Relaxed surfaces of NiCu2Ga5 (R-3m)

Miller indices refer to the conventional cell with roughly a = 4.1 Å, c = 24.9 Å. A slab's termination, or an adsorbate's site, needn't be the most stable one. Unless it was free, the lattice is the bulk crystal's, which may come from another functional.

A (0001) slab (4 Cu, 10 Ga and 2 Ni atoms), relaxed in r2SCAN with the first 8 atoms held:
16
Lattice="4.0543 0 0 -2.0271 3.5111 0 0 0 29.1988" pbc="T T F"
Ga 0 0 5.972
Ni 0 2.341 6.602
Ga 2.027 1.17 7.283
Ga 0 2.341 8.908
Cu 2.027 1.17 9.992
Ga 0 0 10.747
Cu 0 2.341 11.502
Ga 2.027 1.17 12.571
Ga 0 2.341 14.153
Ni 2.027 1.17 14.893
Ga 0 0 15.715
Ga 2.027 1.17 17.254
Cu 0 0 18.271
Ga 0 2.341 19.252
Cu 2.027 1.17 19.829
Ga 0 0 21.024

A (0001) slab with H added as an adsorbate (12 Cu, 30 Ga, 1 H and 6 Ni atoms), relaxed in r2SCAN with the first 24 atoms held:
49
Lattice="0 7.0223 0 -6.0814 3.5111 0 0 0 29.1988" pbc="T T F"
Ga 0 0 5.972
Ga -2.027 3.511 5.972
Ga -4.054 7.022 5.972
Ni -4.054 2.341 6.602
Ni 0 2.341 6.602
Ni -2.027 5.852 6.602
Ga -2.027 1.17 7.283
Ga -4.054 4.682 7.283
Ga 0 4.682 7.283
Ga -4.054 2.341 8.908
Ga 0 2.341 8.908
Ga -2.027 5.852 8.908
Cu -2.027 1.17 9.992
Cu -4.054 4.682 9.992
Cu 0 4.682 9.992
Ga 0 0 10.747
Ga -2.027 3.511 10.747
Ga -4.054 7.022 10.747
Cu -4.054 2.341 11.502
Cu 0 2.341 11.502
Cu -2.027 5.852 11.502
Ga -2.027 1.17 12.571
Ga -4.054 4.682 12.571
Ga 0 4.682 12.571
Ga -4.047 2.337 14.176
Ga 0 2.349 14.176
Ga -2.034 5.848 14.176
Ni -2.023 1.168 14.894
Ni -4.058 4.679 14.894
Ni 0 4.686 14.894
Ga 0 0 15.724
Ga -2.027 3.511 15.759
Ga -4.054 7.022 15.759
Ga -2.034 1.174 17.226
Ga -4.047 4.686 17.226
Ga 0 4.673 17.226
Cu 0 0 18.322
Cu -2.027 3.511 18.347
Cu -4.054 7.022 18.347
Ga -4.012 2.317 19.458
Ga 0 2.389 19.458
Ga -2.069 5.828 19.458
Cu -1.999 1.154 19.69
Cu -4.083 4.665 19.69
Cu 0 4.714 19.69
Ga 0 0 20.862
Ga -2.027 3.511 21.227
Ga -4.054 7.022 21.227
H 0 0 22.397

A (0001) slab with H added as an adsorbate (12 Cu, 30 Ga, 1 H and 6 Ni atoms), relaxed in r2SCAN with the first 24 atoms held:
49
Lattice="0 7.0223 0 -6.0814 3.5111 0 0 0 29.1988" pbc="T T F"
Ga 0 0 5.704
Ga -2.027 3.511 5.704
Ga -4.054 7.022 5.704
Cu -2.027 1.17 6.891
Cu -4.054 4.682 6.891
Cu 0 4.682 6.891
Ga -4.054 2.341 7.485
Ga 0 2.341 7.485
Ga -2.027 5.852 7.485
Cu 0 0 8.452
Cu -2.027 3.511 8.452
Cu -4.054 7.022 8.452
Ga -2.027 1.17 9.467
Ga -4.054 4.682 9.467
Ga 0 4.682 9.467
Ga 0 0 11.024
Ga -2.027 3.511 11.024
Ga -4.054 7.022 11.024
Ni -2.027 1.17 11.798
Ni -4.054 4.682 11.798
Ni 0 4.682 11.798
Ga -4.054 2.341 12.571
Ga 0 2.341 12.571
Ga -2.027 5.852 12.571
Ga -2.018 1.176 14.14
Ga -4.051 4.686 14.136
Ga -6.075 8.193 14.136
Cu -4.047 2.347 15.201
Cu -6.068 5.86 15.182
Cu -2.018 5.855 15.201
Ga -6.075 3.524 15.976
Ga -2.013 3.51 15.976
Ga -4.046 7.027 15.979
Cu -2.017 1.176 16.699
Cu -4.044 4.689 16.682
Cu -6.07 8.198 16.682
Ga -4.04 2.347 17.762
Ga -6.078 5.854 17.787
Ga -2.015 5.861 17.762
Ga -4.054 4.673 19.316
Ga -0.008 4.686 19.316
Ga -2.03 8.191 19.376
Ni -2.047 5.848 20.078
Ni -4.067 9.348 20.078
Ni -6.077 5.855 20.151
Ga -2.058 3.527 20.677
Ga -4.051 7.024 20.737
Ga -0.001 6.987 20.677
H -5.569 6.148 21.571
